Relaxed structures: Fm-3m InTe(111) on R-3m TlErS2(0001)

3 cells of InTe(111) on 4 of TlErS2(0001), with [11-2] along [1-210]; the film is strained by +4.0% and +4.0% in the plane and −4.4% along its normal. The learned potential PET-MAD placed the film on the substrate, for up to three pairs of terminations. DFT then relaxed up to 6 Å on each side of the interface, with the rest of the substrate held and the rest of the film rigid, and the same atoms of each slab alone.

The interface (12 Er, 12 In, 24 S, 12 Te and 12 Tl atoms), relaxed in r2SCAN+rVV10:
72
Lattice="-7.8907 0 0 3.9454 -6.8336 0 0 0 50.4" pbc="T T F"
Tl -2.065 -3.468 7.293
Tl -4.038 -0.051 7.293
S -0.037 -4.573 9.156
S -3.921 -4.535 9.221
S -2.01 -1.156 9.156
S -5.894 -1.118 9.221
Er -1.99 -5.7 10.738
Er 1.985 -5.684 10.662
Er -3.962 -2.283 10.738
Er 0.013 -2.267 10.662
S 0.03 -6.81 12.228
S -1.943 -3.393 12.228
S 1.94 -3.43 12.208
S -0.033 -0.014 12.208
Tl -3.945 -4.556 14.459
Tl 0 -4.556 14.459
Tl -5.918 -1.139 14.459
Tl -1.973 -1.139 14.459
S -1.973 -5.695 16.716
S 1.973 -5.695 16.716
S -3.945 -2.278 16.716
S 0 -2.278 16.716
Er -1.973 -3.417 18.194
Er 1.973 -3.417 18.194
Er -3.945 0 18.194
Er 0 0 18.194
S -3.945 -4.556 19.672
S 0 -4.556 19.672
S -5.918 -1.139 19.672
S -1.973 -1.139 19.672
Tl -1.973 -5.695 21.929
Tl 1.973 -5.695 21.929
Tl -3.945 -2.278 21.929
Tl 0 -2.278 21.929
S -3.919 -6.817 24.188
S -5.884 -3.404 24.19
S -1.994 -3.425 24.178
S -3.951 -0.011 24.168
Er 0.017 -4.547 25.64
Er -1.951 -1.127 25.647
Er -3.953 -4.567 25.699
Er -5.919 -1.133 25.676
S -1.943 -5.675 27.143
S 1.947 -5.704 27.133
S 0.011 -2.278 27.102
S -3.912 -2.264 27.17
Tl 0.069 -6.818 29.024
Tl -1.832 -3.262 29.021
In -5.536 -3.214 30.935
In -1.512 -0.791 31.217
In -1.771 -5.472 31.4
Te 0.952 -5.4 32.852
Te -2.923 -2.996 32.899
Te -6.835 -1.017 32.911
In -4.258 -5.398 34.676
In -0.306 -3.137 34.715
In -4.231 -0.848 34.709
Te -1.628 -5.428 36.429
Te -5.574 -3.15 36.429
Te -1.628 -0.872 36.429
In 1.002 -5.428 38.14
In -2.943 -3.15 38.14
In -6.889 -0.872 38.14
Te -4.259 -5.421 39.737
Te -0.313 -3.143 39.737
Te -4.259 -0.865 39.737
In -1.639 -5.454 41.795
In -5.585 -3.176 41.795
In -1.639 -0.898 41.795
Te 0.99 -5.449 43.086
Te -2.955 -3.172 43.086
Te -6.901 -0.894 43.086

The strained slab of Fm-3m InTe(111) alone (12 In and 12 Te atoms), relaxed in r2SCAN+rVV10:
24
Lattice="-7.8907 0 0 3.9454 -6.8336 0 0 0 25.6" pbc="T T F"
In -1.615 -5.428 6.826
In -5.56 -3.151 6.827
In -1.615 -0.873 6.827
Te 1.032 -5.399 8.603
Te -2.913 -3.12 8.603
Te -6.858 -0.843 8.603
In -4.225 -5.395 10.392
In -0.279 -3.116 10.392
In -4.225 -0.839 10.392
Te -1.604 -5.409 12.122
Te -5.55 -3.132 12.122
Te -1.604 -0.854 12.122
In 1.026 -5.409 13.833
In -2.919 -3.132 13.833
In -6.865 -0.854 13.833
Te -4.234 -5.403 15.43
Te -0.289 -3.125 15.43
Te -4.234 -0.847 15.43
In -1.615 -5.435 17.488
In -5.56 -3.157 17.488
In -1.615 -0.879 17.488
Te 1.014 -5.431 18.778
Te -2.931 -3.153 18.778
Te -6.876 -0.875 18.778

The interface (12 Er, 12 In, 24 S, 12 Te and 12 Tl atoms), relaxed in r2SCAN+rVV10:
72
Lattice="-7.8907 0 0 3.9454 -6.8336 0 0 0 50.4" pbc="T T F"
Tl -2.065 -3.468 6.957
Tl -4.038 -0.051 6.957
S -0.037 -4.573 8.82
S -2.01 -1.156 8.82
S -3.921 -4.535 8.885
S -5.894 -1.118 8.885
Er 1.985 -5.684 10.326
Er 0.013 -2.267 10.326
Er -1.99 -5.7 10.402
Er -3.962 -2.283 10.402
S 0.03 -6.81 11.892
S -1.943 -3.393 11.892
S 1.94 -3.43 11.872
S -0.033 -0.014 11.872
Tl -3.945 -4.556 14.123
Tl 0 -4.556 14.123
Tl -5.918 -1.139 14.123
Tl -1.973 -1.139 14.123
S -1.973 -5.695 16.38
S 1.973 -5.695 16.38
S -3.945 -2.278 16.38
S 0 -2.278 16.38
Er -1.973 -3.417 17.858
Er 1.973 -3.417 17.858
Er -3.945 0 17.858
Er 0 0 17.858
S -3.945 -4.556 19.337
S 0 -4.556 19.337
S -5.918 -1.139 19.337
S -1.973 -1.139 19.337
Tl -1.973 -5.695 21.593
Tl 1.973 -5.695 21.593
Tl -3.945 -2.278 21.593
Tl 0 -2.278 21.593
S -3.92 -6.823 23.834
S -5.892 -3.401 23.83
S -1.994 -3.424 23.811
S -3.964 -0.017 23.815
Er -3.957 -4.559 25.337
Er 0.013 -4.548 25.285
Er -5.929 -1.15 25.344
Er -1.958 -1.13 25.3
S -1.952 -5.68 26.778
S 1.957 -5.698 26.751
S -3.912 -2.262 26.818
S -0.018 -2.292 26.76
Tl 0.069 -6.746 28.682
Tl -1.871 -3.411 28.7
Te -2.986 -6.295 31.226
Te 0.998 -4.009 31.251
Te -2.931 -1.659 31.769
In -0.478 -6.091 32.731
In -4.331 -4.132 32.679
In -0.111 -1.741 32.741
Te 2.465 -6.024 34.755
Te -1.457 -4.011 34.76
Te -5.692 -1.572 34.758
In -2.879 -6.155 36.377
In 1.066 -3.877 36.377
In -2.879 -1.599 36.377
Te -0.249 -6.155 38.088
Te -4.194 -3.877 38.088
Te -0.249 -1.599 38.088
In 2.382 -6.155 39.804
In -1.564 -3.878 39.804
In -5.509 -1.6 39.804
Te -2.882 -6.156 41.546
Te 1.063 -3.878 41.546
Te -2.882 -1.6 41.546
In -0.249 -6.158 43.372
In -4.194 -3.88 43.372
In -0.249 -1.602 43.372

The strained slab of Fm-3m InTe(111) alone (12 In and 12 Te atoms), relaxed in r2SCAN+rVV10:
24
Lattice="-7.8907 0 0 3.9454 -6.8336 0 0 0 25.6" pbc="T T F"
Te -2.975 -6.289 6.753
Te 0.98 -4.02 6.756
Te -2.943 -1.69 7.177
In -0.438 -6.133 8.193
In -4.342 -4.115 8.164
In -0.151 -1.741 8.184
Te 2.426 -6.049 10.223
Te -1.496 -4.077 10.235
Te -5.743 -1.625 10.233
In -2.928 -6.211 11.847
In 1.017 -3.933 11.847
In -2.928 -1.655 11.847
Te -0.298 -6.211 13.557
Te -4.243 -3.933 13.557
Te -0.298 -1.655 13.557
In 2.333 -6.212 15.274
In -1.613 -3.934 15.274
In -5.558 -1.656 15.274
Te -2.931 -6.212 17.016
Te 1.014 -3.935 17.016
Te -2.931 -1.657 17.016
In -0.298 -6.214 18.842
In -4.243 -3.936 18.842
In -0.298 -1.658 18.842
